Relaxed structures from a DFT study of Ni on Te's site in free-standing monolayer 2H-MoTe2

They can include metastable forms and reference structures, such as a clean host or a free molecule. Learned potentials proposed many of the starting structures, and made any amorphous part.

A slab (Mo36NiTe71, charge +1, net moment 1 μB), relaxed in r2SCAN+rVV10:
108
Lattice="21.2375 0 0 -10.6187 18.3922 0 0 0 20" pbc="T T F"
Te -0.001 2.043 8.12
Te -1.786 5.125 8.145
Te -8.843 17.349 8.146
Te 3.528 2.064 8.199
Te 17.698 2.063 8.185
Te 1.782 5.089 8.197
Te 8.866 17.362 8.185
Te 10.616 2.05 8.288
Te 7.077 2.053 8.267
Te 14.158 2.054 8.268
Te 5.304 5.106 8.281
Te 8.845 5.11 8.286
Te 12.381 5.111 8.28
Te 15.924 5.111 8.262
Te -3.548 8.177 8.257
Te 0.005 8.17 8.261
Te 3.547 8.168 8.266
Te 7.078 8.17 8.285
Te 10.613 8.171 8.287
Te 14.15 8.174 8.273
Te -5.311 11.239 8.274
Te -1.767 11.243 8.263
Te 1.778 11.24 8.272
Te 5.314 11.235 8.287
Te 8.847 11.232 8.28
Te 12.385 11.232 8.273
Te -7.081 14.297 8.257
Te -3.535 14.306 8.263
Te 0.008 14.31 8.279
Te 3.55 14.308 8.276
Te 7.088 14.3 8.268
Te 10.619 14.301 8.262
Te -5.311 17.377 8.262
Te -1.765 17.378 8.272
Te 1.778 17.378 8.276
Te 5.323 17.378 8.271
Mo 0.044 0.008 9.933
Mo -1.741 3.1 9.931
Mo 3.466 0.024 9.998
Mo 17.77 0.042 10.013
Mo 1.707 3.032 9.962
Mo 15.968 3.057 10.044
Mo -3.507 6.106 10.031
Mo -0.016 6.055 9.997
Mo -1.776 9.189 10.049
Mo -5.318 15.325 10.05
Mo -8.854 15.367 10.031
Mo 8.862 15.366 10.043
Mo 7.074 0.016 10.059
Mo 10.624 0.001 10.074
Mo 14.176 0.018 10.065
Mo 5.273 3.041 10.052
Mo 8.835 3.068 10.08
Mo 12.399 3.071 10.077
Mo 3.5 6.112 10.051
Mo 7.073 6.128 10.08
Mo 10.616 6.128 10.084
Mo 14.159 6.13 10.067
Mo 1.781 9.184 10.058
Mo 5.305 9.183 10.079
Mo 8.845 9.195 10.083
Mo 12.386 9.195 10.076
Mo 15.927 9.187 10.065
Mo -3.536 12.264 10.063
Mo 0.003 12.255 10.065
Mo 3.543 12.265 10.074
Mo 7.089 12.268 10.076
Mo 10.619 12.263 10.067
Mo 14.15 12.265 10.065
Mo -1.774 15.333 10.066
Mo 1.785 15.336 10.071
Mo 5.334 15.333 10.064
Ni -0.156 1.957 11.391
Te 3.426 2.035 11.811
Te 17.811 2.064 11.812
Te -1.727 5.043 11.82
Te 1.706 5.018 11.811
Te 5.277 5.091 11.848
Te 15.953 5.105 11.838
Te -3.528 8.147 11.842
Te -0.003 8.118 11.811
Te -7.097 14.329 11.843
Te 10.628 14.329 11.838
Te -8.884 17.44 11.821
Te -5.36 17.396 11.812
Te 5.368 17.404 11.827
Te 8.922 17.458 11.813
Te 7.045 2.044 11.864
Te 10.619 2.046 11.868
Te 14.196 2.055 11.859
Te 8.84 5.106 11.88
Te 12.396 5.11 11.875
Te 3.523 8.145 11.863
Te 7.072 8.169 11.88
Te 10.618 8.174 11.878
Te 14.163 8.172 11.868
Te -5.309 11.24 11.855
Te -1.769 11.228 11.856
Te 1.77 11.227 11.86
Te 5.311 11.239 11.868
Te 8.853 11.246 11.874
Te 12.389 11.245 11.868
Te -3.549 14.312 11.856
Te 0.003 14.306 11.856
Te 3.557 14.316 11.865
Te 7.108 14.332 11.858
Te -1.781 17.377 11.861
Te 1.788 17.38 11.865

A slab (Mo36NiTe71, charge +1, net moment 1 μB), relaxed in rev-vdW-DF2:
108
Lattice="21.2289 0 0 -10.6145 18.3848 0 0 0 20" pbc="T T F"
Te -0.003 2.041 8.115
Te -1.784 5.115 8.135
Te -8.845 17.346 8.135
Te 7.075 2.049 8.24
Te 3.53 2.059 8.169
Te 14.151 2.05 8.244
Te 17.691 2.058 8.164
Te 1.779 5.092 8.17
Te 15.921 5.104 8.243
Te -3.546 8.17 8.236
Te 0.002 8.162 8.243
Te 3.543 8.167 8.24
Te -1.769 11.236 8.24
Te 1.775 11.234 8.248
Te -7.081 14.293 8.236
Te -3.537 14.299 8.24
Te 7.082 14.294 8.244
Te 10.611 14.3 8.243
Te -5.314 17.37 8.243
Te -1.767 17.369 8.247
Te 8.859 17.357 8.164
Te 10.611 2.046 8.262
Te 5.298 5.102 8.259
Te 8.841 5.107 8.259
Te 12.376 5.106 8.256
Te 7.074 8.167 8.259
Te 10.607 8.167 8.26
Te 14.144 8.17 8.25
Te -5.311 11.233 8.251
Te 5.309 11.231 8.262
Te 8.841 11.229 8.256
Te 12.378 11.228 8.25
Te 0.004 14.302 8.254
Te 3.546 14.301 8.251
Te 1.775 17.369 8.251
Te 5.319 17.37 8.25
Mo 0.032 0 9.938
Mo -1.754 3.09 9.938
Mo 3.463 0.028 9.998
Mo 17.758 0.039 10.01
Mo 1.729 3.041 9.953
Mo 5.272 3.032 10.041
Mo 15.96 3.047 10.038
Mo -0.014 6.05 9.998
Mo -3.503 6.102 10.028
Mo 3.493 6.114 10.041
Mo -1.778 9.185 10.045
Mo -5.318 15.316 10.045
Mo -8.85 15.364 10.028
Mo 8.849 15.362 10.038
Mo 7.071 0.015 10.05
Mo 10.618 -0.001 10.065
Mo 14.165 0.017 10.057
Mo 8.831 3.065 10.069
Mo 12.392 3.065 10.068
Mo 7.071 6.125 10.069
Mo 10.611 6.126 10.073
Mo 14.154 6.126 10.06
Mo 1.78 9.18 10.05
Mo 5.3 9.179 10.069
Mo 8.842 9.191 10.073
Mo 12.378 9.189 10.067
Mo 15.919 9.182 10.058
Mo 0.001 12.249 10.057
Mo -3.538 12.257 10.056
Mo 3.539 12.26 10.065
Mo 7.081 12.263 10.068
Mo 10.613 12.259 10.06
Mo 14.143 12.26 10.058
Mo -1.775 15.326 10.057
Mo 1.78 15.327 10.062
Mo 5.328 15.323 10.057
Ni -0.087 1.993 11.388
Te 3.431 2.037 11.826
Te 17.797 2.057 11.83
Te -1.728 5.037 11.837
Te 1.711 5.017 11.826
Te 5.274 5.087 11.849
Te 15.945 5.098 11.846
Te -0.004 8.115 11.821
Te 10.619 14.324 11.846
Te -8.885 17.433 11.837
Te -5.357 17.388 11.821
Te 5.359 17.393 11.836
Te 8.912 17.448 11.829
Te 7.043 2.042 11.87
Te 10.612 2.043 11.874
Te 14.186 2.052 11.868
Te 8.836 5.103 11.884
Te 12.389 5.106 11.88
Te -3.528 8.142 11.854
Te 3.521 8.142 11.871
Te 7.068 8.164 11.884
Te 10.611 8.169 11.885
Te 14.155 8.167 11.875
Te -5.309 11.234 11.864
Te -1.77 11.223 11.865
Te 1.767 11.222 11.868
Te 5.306 11.233 11.875
Te 8.847 11.24 11.88
Te 12.381 11.239 11.875
Te -7.096 14.323 11.854
Te -3.549 14.304 11.864
Te 0 14.299 11.864
Te 3.552 14.308 11.872
Te 7.101 14.324 11.868
Te -1.781 17.369 11.868
Te 1.784 17.371 11.872

A slab (Mo36NiTe71), relaxed in rev-vdW-DF2:
108
Lattice="21.2289 0 0 -10.6145 18.3848 0 0 0 20" pbc="T T F"
Te 0.001 2.042 8.104
Te 7.08 2.047 8.249
Te 14.149 2.046 8.248
Te 3.541 2.058 8.166
Te 17.688 2.058 8.165
Te -1.784 5.101 8.164
Te 1.784 5.102 8.164
Te -3.543 8.172 8.248
Te 3.544 8.172 8.248
Te 7.079 14.294 8.25
Te -8.856 17.352 8.166
Te 8.857 17.353 8.166
Te 10.614 2.046 8.279
Te 5.305 5.105 8.266
Te 8.847 5.108 8.27
Te 12.382 5.108 8.269
Te 15.924 5.105 8.265
Te 0 8.162 8.257
Te 7.078 8.171 8.269
Te 10.615 8.171 8.284
Te 14.151 8.172 8.269
Te -5.31 11.234 8.28
Te -1.771 11.235 8.257
Te 1.771 11.235 8.257
Te 5.31 11.234 8.279
Te 8.846 11.234 8.271
Te 12.383 11.234 8.271
Te -7.079 14.295 8.251
Te -3.54 14.299 8.258
Te 0 14.3 8.272
Te 3.539 14.298 8.257
Te 10.615 14.302 8.268
Te -5.316 17.368 8.261
Te -1.769 17.365 8.258
Te 1.768 17.365 8.257
Te 5.315 17.367 8.259
Mo 0.001 0.036 9.941
Mo -1.737 3.045 9.94
Mo 1.738 3.047 9.94
Mo 3.471 0.04 10.009
Mo 17.757 0.039 10.007
Mo 5.277 3.035 10.044
Mo 15.952 3.035 10.043
Mo -3.498 6.116 10.043
Mo 0 6.051 10.006
Mo 3.498 6.117 10.043
Mo -8.835 15.362 10.047
Mo 8.835 15.362 10.046
Mo 7.076 0.014 10.062
Mo 14.153 0.014 10.06
Mo 8.829 3.067 10.079
Mo 12.399 3.067 10.078
Mo 7.078 6.129 10.076
Mo 10.615 6.121 10.087
Mo 14.152 6.129 10.076
Mo -1.781 9.185 10.06
Mo 1.781 9.185 10.06
Mo 5.302 9.177 10.078
Mo 8.839 9.196 10.087
Mo 12.39 9.196 10.087
Mo 15.927 9.177 10.078
Mo 0 12.244 10.071
Mo -3.531 12.261 10.075
Mo 3.531 12.261 10.075
Mo 7.087 12.269 10.079
Mo 10.615 12.255 10.078
Mo 14.142 12.269 10.08
Mo -5.32 15.314 10.063
Mo -1.78 15.327 10.072
Mo 1.78 15.327 10.072
Mo 5.319 15.314 10.061
Mo 0 18.377 10.075
Ni 0.003 2.04 11.425
Te 3.431 2.049 11.829
Te 17.798 2.048 11.828
Te -1.718 5.011 11.827
Te 1.719 5.013 11.827
Te 15.953 5.089 11.85
Te 0 8.111 11.828
Te -5.359 17.394 11.83
Te 5.359 17.394 11.829
Te -8.903 17.456 11.831
Te 8.902 17.456 11.829
Te 7.042 2.044 11.878
Te 10.614 2.042 11.878
Te 14.187 2.044 11.876
Te 5.276 5.09 11.85
Te 8.837 5.103 11.894
Te 12.393 5.103 11.894
Te -3.521 8.14 11.876
Te 3.521 8.14 11.876
Te 7.068 8.165 11.895
Te 10.615 8.171 11.892
Te 14.161 8.165 11.895
Te -5.306 11.235 11.878
Te -1.767 11.221 11.881
Te 1.767 11.221 11.881
Te 5.306 11.235 11.878
Te 8.846 11.244 11.896
Te 12.383 11.244 11.896
Te -7.094 14.329 11.879
Te -3.549 14.308 11.882
Te 0 14.299 11.872
Te 3.549 14.308 11.881
Te 7.094 14.329 11.878
Te 10.614 14.335 11.852
Te -1.782 17.369 11.882
Te 1.782 17.369 11.881

A slab (Mo36NiTe71, charge -1, net moment 3 μB), relaxed in r2SCAN+rVV10:
108
Lattice="21.2375 0 0 -10.6187 18.3922 0 0 0 20" pbc="T T F"
Te -0.004 2.047 8.144
Te 1.783 5.16 8.141
Te 8.816 17.335 8.144
Te 3.564 2.033 8.177
Te 14.149 2.04 8.249
Te 17.672 2.027 8.172
Te -1.77 5.144 8.168
Te 5.311 5.11 8.249
Te -3.542 8.187 8.249
Te -0.001 8.201 8.239
Te 3.546 8.19 8.245
Te 7.07 14.293 8.247
Te 10.618 14.302 8.249
Te -8.83 17.356 8.178
Te -5.297 17.363 8.247
Te 5.288 17.358 8.238
Te 7.087 2.044 8.255
Te 10.619 2.044 8.275
Te 8.854 5.107 8.27
Te 12.394 5.106 8.273
Te 15.94 5.103 8.264
Te 7.084 8.175 8.266
Te 10.625 8.171 8.279
Te 14.163 8.171 8.273
Te -5.31 11.24 8.275
Te 5.308 11.241 8.265
Te 8.851 11.235 8.267
Te 12.393 11.236 8.271
Te -1.774 11.253 8.258
Te 1.767 11.254 8.252
Te -7.077 14.3 8.257
Te -3.54 14.305 8.263
Te -0.007 14.31 8.266
Te 3.527 14.301 8.252
Te -1.77 17.371 8.263
Te 1.758 17.369 8.259
Mo 1.793 3.127 9.91
Mo 19.453 3.082 9.911
Mo 10.581 18.344 9.916
Mo 3.527 0.003 10.006
Mo 14.15 0 10.043
Mo 15.945 3.03 10.025
Mo 5.291 3.053 10.025
Mo -3.5 6.135 10.025
Mo 0.016 6.125 9.989
Mo 3.518 6.13 10.017
Mo -1.774 9.207 10.042
Mo 1.774 9.21 10.038
Mo -8.852 15.349 10.027
Mo 5.3 15.318 10.038
Mo 8.842 15.345 10.019
Mo 7.094 18.378 9.991
Mo 7.076 0.003 10.05
Mo 8.843 3.064 10.063
Mo 12.398 3.061 10.063
Mo 7.078 6.129 10.054
Mo 10.623 6.124 10.069
Mo 14.167 6.126 10.061
Mo -5.302 9.191 10.063
Mo 5.309 9.194 10.054
Mo 8.85 9.195 10.065
Mo 12.396 9.196 10.07
Mo -7.082 12.267 10.064
Mo -3.537 12.269 10.062
Mo -0.002 12.264 10.055
Mo 3.532 12.267 10.053
Mo 7.081 12.263 10.054
Mo 10.62 12.264 10.055
Mo -5.312 15.328 10.051
Mo -1.777 15.331 10.06
Mo 1.768 15.328 10.055
Mo -0.004 18.388 10.061
Ni 0.073 2.007 11.228
Te 7.047 2.047 11.841
Te 14.189 2.036 11.842
Te 17.797 2.027 11.78
Te 3.443 2.053 11.786
Te -1.707 5.036 11.784
Te 1.73 5.058 11.798
Te 5.277 5.099 11.818
Te 15.974 5.083 11.815
Te -3.518 8.153 11.842
Te 0.004 8.151 11.807
Te 3.525 8.156 11.83
Te -1.768 11.236 11.849
Te 1.768 11.237 11.846
Te 5.306 11.241 11.844
Te -7.099 14.332 11.841
Te -0.002 14.307 11.848
Te 3.542 14.309 11.846
Te 7.088 14.326 11.83
Te 10.612 14.336 11.821
Te -8.905 17.449 11.791
Te -5.338 17.386 11.825
Te 1.776 17.372 11.849
Te 5.332 17.378 11.808
Te 8.875 17.428 11.8
Te 10.619 2.042 11.853
Te 8.84 5.106 11.857
Te 12.403 5.102 11.859
Te 7.072 8.169 11.852
Te 10.621 8.172 11.859
Te 14.171 8.165 11.859
Te -5.308 11.241 11.853
Te 8.849 11.248 11.852
Te 12.387 11.248 11.857
Te -3.549 14.313 11.854
Te -1.78 17.375 11.853

A slab (Mo36NiTe71, charge -1, net moment 1 μB), relaxed in rev-vdW-DF2:
108
Lattice="21.2289 0 0 -10.6145 18.3848 0 0 0 20" pbc="T T F"
Te -0.04 2.019 8.137
Te -1.79 5.172 8.107
Te -8.799 17.313 8.107
Te 14.145 2.046 8.244
Te 3.505 2.053 8.201
Te 17.677 2.057 8.167
Te 1.761 5.073 8.201
Te -3.545 8.201 8.224
Te 0.003 8.178 8.248
Te -1.761 11.248 8.24
Te -7.054 14.278 8.224
Te -3.523 14.3 8.24
Te 7.075 14.291 8.244
Te 8.851 17.345 8.167
Te -5.299 17.363 8.248
Te 7.063 2.044 8.252
Te 10.607 2.045 8.281
Te 5.284 5.094 8.277
Te 8.831 5.103 8.274
Te 12.374 5.105 8.265
Te 15.923 5.109 8.257
Te 3.533 8.159 8.252
Te 7.065 8.16 8.274
Te 10.605 8.165 8.28
Te 14.147 8.173 8.252
Te -5.303 11.238 8.259
Te 1.776 11.24 8.253
Te 5.306 11.228 8.281
Te 8.839 11.228 8.265
Te 12.383 11.229 8.252
Te 0.011 14.305 8.265
Te 3.544 14.301 8.256
Te 10.617 14.299 8.258
Te -1.762 17.367 8.253
Te 1.773 17.367 8.256
Te 5.323 17.372 8.265
Mo -1.785 3.175 9.911
Mo -10.526 18.315 9.911
Mo 3.483 0 10.002
Mo 17.755 0.037 10.016
Mo 1.681 3.013 9.988
Mo 15.939 3.037 10.035
Mo -0.028 6.081 10.002
Mo -3.492 6.156 10.018
Mo -1.783 9.207 10.044
Mo -8.798 15.347 10.018
Mo -5.302 15.301 10.044
Mo 8.831 15.35 10.035
Mo 7.084 0.005 10.058
Mo 14.151 0.015 10.061
Mo 5.267 3.027 10.056
Mo 8.819 3.062 10.08
Mo 12.396 3.066 10.075
Mo 3.486 6.112 10.056
Mo 7.062 6.12 10.083
Mo 10.606 6.116 10.083
Mo 14.146 6.138 10.061
Mo -5.306 9.187 10.059
Mo 1.777 9.196 10.058
Mo 5.292 9.171 10.08
Mo 8.831 9.191 10.083
Mo 12.389 9.195 10.072
Mo 10.619 12.246 10.061
Mo -7.08 12.261 10.059
Mo -3.523 12.265 10.057
Mo 0.004 12.252 10.063
Mo 3.529 12.265 10.073
Mo 7.084 12.267 10.075
Mo -1.771 15.326 10.063
Mo 1.784 15.329 10.07
Mo 5.319 15.311 10.061
Mo 0.002 18.373 10.073
Ni -0.211 1.92 11.279
Te 3.412 2.017 11.831
Te 17.81 2.079 11.813
Te 1.684 5.011 11.83
Te -1.741 5.071 11.839
Te 15.96 5.104 11.822
Te -0.009 8.132 11.821
Te 10.631 14.334 11.822
Te -8.863 17.406 11.839
Te -5.345 17.375 11.821
Te 5.362 17.395 11.828
Te 8.937 17.449 11.813
Te 7.035 2.033 11.88
Te 10.612 2.041 11.874
Te 14.189 2.048 11.875
Te 5.258 5.078 11.861
Te 8.829 5.099 11.893
Te 12.394 5.106 11.884
Te 3.509 8.141 11.88
Te -3.526 8.162 11.859
Te 7.061 8.161 11.893
Te 10.613 8.17 11.881
Te 14.161 8.17 11.878
Te -5.301 11.239 11.859
Te -1.766 11.231 11.869
Te 1.766 11.229 11.878
Te 5.304 11.234 11.874
Te 8.85 11.245 11.884
Te 12.387 11.243 11.878
Te -7.078 14.314 11.859
Te -3.54 14.304 11.869
Te 0.004 14.302 11.866
Te 3.552 14.31 11.881
Te 7.099 14.328 11.875
Te -1.776 17.364 11.878
Te 1.785 17.37 11.881

A slab (Mo36NiTe71, charge -2, net moment 2 μB), relaxed in rev-vdW-DF2:
108
Lattice="21.2289 0 0 -10.6145 18.3848 0 0 0 20" pbc="T T F"
Te 0 2.042 8.142
Te 3.564 2.036 8.139
Te 17.662 2.036 8.138
Te -1.779 5.134 8.137
Te 1.776 5.135 8.137
Te -8.826 17.343 8.138
Te 8.825 17.343 8.137
Te 7.087 2.037 8.219
Te 14.139 2.037 8.218
Te 5.296 5.101 8.248
Te 8.843 5.105 8.246
Te 12.383 5.105 8.246
Te 15.931 5.101 8.246
Te -3.54 8.184 8.218
Te 0 8.179 8.231
Te 3.538 8.184 8.219
Te 7.073 8.171 8.246
Te 14.154 8.171 8.246
Te -1.768 11.243 8.228
Te 1.767 11.243 8.228
Te 8.844 11.238 8.247
Te 12.384 11.238 8.246
Te -7.065 14.292 8.219
Te -3.531 14.296 8.228
Te 0 14.299 8.242
Te 3.53 14.297 8.228
Te 7.065 14.293 8.219
Te 10.614 14.312 8.248
Te -5.3 17.359 8.231
Te -1.763 17.358 8.228
Te 1.762 17.358 8.228
Te 5.299 17.359 8.231
Te 10.613 2.04 8.254
Te 10.613 8.171 8.262
Te -5.306 11.236 8.254
Te 5.305 11.237 8.255
Mo 1.812 3.091 9.915
Mo 19.415 3.089 9.914
Mo 10.614 18.334 9.916
Mo 3.509 0.016 9.989
Mo 7.094 0.002 10.033
Mo 14.135 0.002 10.033
Mo 17.719 0.017 9.989
Mo 5.297 3.018 10.015
Mo 15.93 3.019 10.015
Mo -3.496 6.142 10.014
Mo -0.001 6.094 9.989
Mo 3.492 6.143 10.015
Mo 7.075 6.129 10.048
Mo 14.151 6.128 10.048
Mo -1.78 9.206 10.033
Mo 1.779 9.206 10.033
Mo -3.523 12.265 10.047
Mo 0 12.251 10.044
Mo 3.522 12.266 10.048
Mo 10.614 12.257 10.049
Mo -5.3 15.304 10.033
Mo -1.773 15.322 10.044
Mo 1.773 15.323 10.044
Mo 5.3 15.305 10.033
Mo -8.81 15.352 10.016
Mo 8.81 15.353 10.016
Mo -0.001 18.367 10.047
Mo 8.831 3.062 10.051
Mo 12.396 3.062 10.051
Mo 10.613 6.118 10.06
Mo -5.299 9.182 10.051
Mo 5.297 9.183 10.052
Mo 8.835 9.198 10.06
Mo 12.392 9.198 10.06
Mo -7.081 12.269 10.051
Mo 7.08 12.27 10.052
Ni -0.001 2.043 11.206
Te 3.447 2.04 11.806
Te 10.613 2.036 11.847
Te 17.78 2.041 11.805
Te -1.723 5.029 11.805
Te 1.72 5.03 11.807
Te 5.263 5.082 11.809
Te 15.963 5.082 11.809
Te -0.001 8.136 11.804
Te -5.302 11.238 11.847
Te 5.301 11.239 11.848
Te 0 14.299 11.846
Te 10.614 14.349 11.809
Te -8.889 17.443 11.807
Te -5.337 17.38 11.804
Te 5.336 17.381 11.804
Te 8.887 17.444 11.807
Te 7.048 2.034 11.851
Te 14.178 2.034 11.85
Te 8.832 5.1 11.863
Te 12.395 5.1 11.863
Te -3.518 8.151 11.85
Te 3.516 8.152 11.851
Te 7.063 8.164 11.863
Te 10.614 8.171 11.859
Te 14.164 8.164 11.863
Te -1.765 11.229 11.856
Te 1.764 11.23 11.856
Te 8.845 11.25 11.863
Te 12.383 11.249 11.863
Te -7.082 14.327 11.851
Te -3.54 14.305 11.856
Te 3.54 14.306 11.856
Te 7.082 14.328 11.851
Te -1.776 17.362 11.856
Te 1.775 17.362 11.856
